Relaxed surfaces of HfMo2O8 (P213)

Miller indices refer to the conventional cell with roughly a = 9.1 Å. A slab's termination, or an adsorbate's site, needn't be the most stable one. Unless it was free, the lattice is the bulk crystal's, which may come from another functional.

A (100) slab with H2O added as an adsorbate (2 H, 4 Hf, 8 Mo and 33 O atoms), relaxed in r2SCAN with the first 27 atoms held:
47
Lattice="9.1565 0 0 0 9.1565 0 0 0 24.9565" pbc="T T F"
O 2.437 7.164 6.147
O 0.659 5.145 6.232
O 4.004 0.568 6.429
Mo 1.547 6.202 7.206
Mo 3.597 0.994 8.001
O 0.434 7.425 8.119
O 4.164 2.737 8.235
O 2.857 5.302 8.22
O 1.774 0.777 8.283
Hf 4.474 4.541 9.023
O 0.04 4.614 8.962
Hf 0.113 9.116 9.05
O 4.49 9.134 9.077
O 7.267 8.538 9.417
O 6.486 3.938 9.501
O 8.594 1.908 9.58
O 5.056 6.467 9.557
Mo 8.198 3.62 9.898
Mo 6.077 7.658 10.438
O 3.96 4.101 10.828
O 0.641 8.594 10.847
O 2.103 2.103 11.042
O 7.053 6.681 11.414
O 8.516 4.016 11.609
O 5.197 8.679 11.628
Mo 3.079 3.079 12.018
Mo 0.959 8.198 12.559
O 4.053 1.876 12.896
O 1.883 3.963 13.049
O 0.616 6.496 13.016
O 2.629 8.568 13.04
O 4.668 4.504 13.38
Hf 9.056 4.555 13.397
O 9.126 0.076 13.464
Hf 4.683 9.124 13.499
O 6.506 0.603 13.96
O 7.38 5.346 14.162
O 4.99 7.27 14.183
O 8.707 2.879 14.399
Mo 5.558 5.542 14.438
Mo 7.628 1.527 15.108
O 4.227 0.801 15.543
H 3.376 1.047 15.918
H 4.911 1.439 15.875
O 5.17 5.123 16.023
O 6.433 2.284 16.081
O 8.509 0.531 16.154

A (100) slab (4 Hf, 8 Mo and 32 O atoms), relaxed in r2SCAN with the first 27 atoms held:
44
Lattice="9.1565 0 0 0 9.1565 0 0 0 24.9565" pbc="T T F"
O 2.437 7.164 6.147
O 0.659 5.145 6.232
O 4.004 0.568 6.429
Mo 1.547 6.202 7.206
Mo 3.597 0.994 8.001
O 0.434 7.425 8.119
O 4.164 2.737 8.235
O 2.857 5.302 8.22
O 1.774 0.777 8.283
Hf 4.474 4.541 9.023
O 0.04 4.614 8.962
Hf 0.113 9.116 9.05
O 4.49 9.134 9.077
O 7.267 8.538 9.417
O 6.486 3.938 9.501
O 8.594 1.908 9.58
O 5.056 6.467 9.557
Mo 8.198 3.62 9.898
Mo 6.077 7.658 10.438
O 3.96 4.101 10.828
O 0.641 8.594 10.847
O 2.103 2.103 11.042
O 7.053 6.681 11.414
O 8.516 4.016 11.609
O 5.197 8.679 11.628
Mo 3.079 3.079 12.018
Mo 0.959 8.198 12.559
O 4.004 1.885 12.976
O 1.894 3.992 13.009
O 0.65 6.487 12.98
O 2.613 8.617 13.09
O 9.035 0.001 13.436
Hf 9.051 4.546 13.408
O 4.681 4.551 13.368
Hf 4.669 9.125 13.441
O 6.276 0.758 14.228
O 7.386 5.366 14.162
O 4.983 7.316 14.214
O 8.737 2.853 14.337
Mo 5.563 5.575 14.445
Mo 7.61 1.631 15.239
O 5.162 5.139 16.016
O 8.492 0.545 16.186
O 6.744 2.586 16.322

A (100) slab with NH3 added as an adsorbate (3 H, 4 Hf, 8 Mo, 1 N and 32 O atoms), relaxed in r2SCAN with the first 27 atoms held:
48
Lattice="9.1565 0 0 0 9.1565 0 0 0 24.9565" pbc="T T F"
O 2.437 7.164 6.147
O 0.659 5.145 6.232
O 4.004 0.568 6.429
Mo 1.547 6.202 7.206
Mo 3.597 0.994 8.001
O 0.434 7.425 8.119
O 4.164 2.737 8.235
O 2.857 5.302 8.22
O 1.774 0.777 8.283
Hf 4.474 4.541 9.023
O 0.04 4.614 8.962
Hf 0.113 9.116 9.05
O 4.49 9.134 9.077
O 7.267 8.538 9.417
O 6.486 3.938 9.501
O 8.594 1.908 9.58
O 5.056 6.467 9.557
Mo 8.198 3.62 9.898
Mo 6.077 7.658 10.438
O 3.96 4.101 10.828
O 0.641 8.594 10.847
O 2.103 2.103 11.042
O 7.053 6.681 11.414
O 8.516 4.016 11.609
O 5.197 8.679 11.628
Mo 3.079 3.079 12.018
Mo 0.959 8.198 12.559
O 4.036 1.891 12.944
O 1.891 3.98 13.032
O 0.619 6.496 13.023
O 2.631 8.562 13.022
O 4.669 4.536 13.39
Hf 9.057 4.56 13.395
O 9.123 0.07 13.468
Hf 4.687 9.14 13.507
O 6.46 0.67 14.048
O 7.383 5.342 14.179
O 5.014 7.297 14.224
O 8.76 2.882 14.394
Mo 5.565 5.558 14.455
Mo 7.649 1.576 15.159
N 3.927 0.704 15.615
H 2.971 1.047 15.623
H 4.526 1.476 15.92
O 5.162 5.141 16.039
O 8.528 0.55 16.183
O 6.567 2.415 16.168
H 3.987 9.147 16.335

A (100) slab (4 Hf, 8 Mo and 32 O atoms), relaxed in HSE06+D4 with the first 27 atoms held:
44
Lattice="9.1565 0 0 0 9.1565 0 0 0 24.9565" pbc="T T F"
O 2.437 7.164 6.147
O 0.659 5.145 6.232
O 4.004 0.568 6.429
Mo 1.547 6.202 7.206
Mo 3.597 0.994 8.001
O 0.434 7.425 8.119
O 4.164 2.737 8.235
O 2.857 5.302 8.22
O 1.774 0.777 8.283
Hf 4.474 4.541 9.023
O 0.04 4.614 8.962
Hf 0.113 9.116 9.05
O 4.49 9.134 9.077
O 7.267 8.538 9.417
O 6.486 3.938 9.501
O 8.594 1.908 9.58
O 5.056 6.467 9.557
Mo 8.198 3.62 9.898
Mo 6.077 7.658 10.438
O 3.96 4.101 10.828
O 0.641 8.594 10.847
O 2.103 2.103 11.042
O 7.053 6.681 11.414
O 8.516 4.016 11.609
O 5.197 8.679 11.628
Mo 3.079 3.079 12.018
Mo 0.959 8.198 12.559
O 4.002 1.899 12.962
O 1.902 3.981 13.004
O 0.668 6.494 12.965
O 2.597 8.632 13.092
O 4.71 4.572 13.358
Hf 9.056 4.552 13.401
Hf 4.658 9.131 13.433
O 9.028 9.131 13.418
O 7.396 5.392 14.134
O 6.249 0.784 14.233
O 4.996 7.325 14.185
O 8.693 2.864 14.318
Mo 5.584 5.597 14.415
Mo 7.581 1.65 15.23
O 5.194 5.167 15.975
O 8.475 0.567 16.143
O 6.742 2.586 16.328

A (100) slab with H2O added as an adsorbate (2 H, 4 Hf, 8 Mo and 33 O atoms), relaxed in HSE06+D4 with the first 27 atoms held:
47
Lattice="9.1565 0 0 0 9.1565 0 0 0 24.9565" pbc="T T F"
O 2.437 7.164 6.147
O 0.659 5.145 6.232
O 4.004 0.568 6.429
Mo 1.547 6.202 7.206
Mo 3.597 0.994 8.001
O 0.434 7.425 8.119
O 4.164 2.737 8.235
O 2.857 5.302 8.22
O 1.774 0.777 8.283
Hf 4.474 4.541 9.023
O 0.04 4.614 8.962
Hf 0.113 9.116 9.05
O 4.49 9.134 9.077
O 7.267 8.538 9.417
O 6.486 3.938 9.501
O 8.594 1.908 9.58
O 5.056 6.467 9.557
Mo 8.198 3.62 9.898
Mo 6.077 7.658 10.438
O 3.96 4.101 10.828
O 0.641 8.594 10.847
O 2.103 2.103 11.042
O 7.053 6.681 11.414
O 8.516 4.016 11.609
O 5.197 8.679 11.628
Mo 3.079 3.079 12.018
Mo 0.959 8.198 12.559
O 4.05 1.893 12.886
O 1.885 3.946 13.042
O 0.634 6.5 13.004
O 2.613 8.585 13.041
O 9.117 0.042 13.45
O 4.686 4.531 13.379
Hf 9.058 4.57 13.389
Hf 4.667 9.134 13.487
O 6.474 0.658 13.979
O 7.381 5.383 14.125
O 5 7.286 14.157
O 8.642 2.913 14.407
Mo 5.574 5.572 14.41
Mo 7.56 1.586 15.136
O 4.173 0.81 15.529
H 3.319 1.019 15.912
H 4.841 1.446 15.884
O 5.207 5.164 15.988
O 8.455 0.589 16.145
O 6.377 2.314 16.117

A (100) slab with NH3 added as an adsorbate (3 H, 4 Hf, 8 Mo, 1 N and 32 O atoms), relaxed in HSE06+D4 with the first 27 atoms held:
48
Lattice="9.1565 0 0 0 9.1565 0 0 0 24.9565" pbc="T T F"
O 2.437 7.164 6.147
O 0.659 5.145 6.232
O 4.004 0.568 6.429
Mo 1.547 6.202 7.206
Mo 3.597 0.994 8.001
O 0.434 7.425 8.119
O 4.164 2.737 8.235
O 2.857 5.302 8.22
O 1.774 0.777 8.283
Hf 4.474 4.541 9.023
O 0.04 4.614 8.962
Hf 0.113 9.116 9.05
O 4.49 9.134 9.077
O 7.267 8.538 9.417
O 6.486 3.938 9.501
O 8.594 1.908 9.58
O 5.056 6.467 9.557
Mo 8.198 3.62 9.898
Mo 6.077 7.658 10.438
O 3.96 4.101 10.828
O 0.641 8.594 10.847
O 2.103 2.103 11.042
O 7.053 6.681 11.414
O 8.516 4.016 11.609
O 5.197 8.679 11.628
Mo 3.079 3.079 12.018
Mo 0.959 8.198 12.559
O 4.028 1.901 12.934
O 1.893 3.969 13.02
O 0.626 6.504 13.014
O 2.618 8.566 13.018
O 4.684 4.556 13.384
Hf 9.059 4.57 13.388
O 9.125 0.053 13.451
Hf 4.677 9.148 13.498
O 6.439 0.702 14.057
O 7.38 5.362 14.15
O 5.022 7.304 14.2
O 8.717 2.9 14.392
Mo 5.575 5.578 14.429
Mo 7.618 1.603 15.165
N 3.893 0.694 15.604
H 2.94 1.043 15.601
H 4.492 1.454 15.936
O 5.185 5.168 16.003
O 8.511 0.573 16.149
O 6.556 2.414 16.19
H 3.936 9.121 16.308
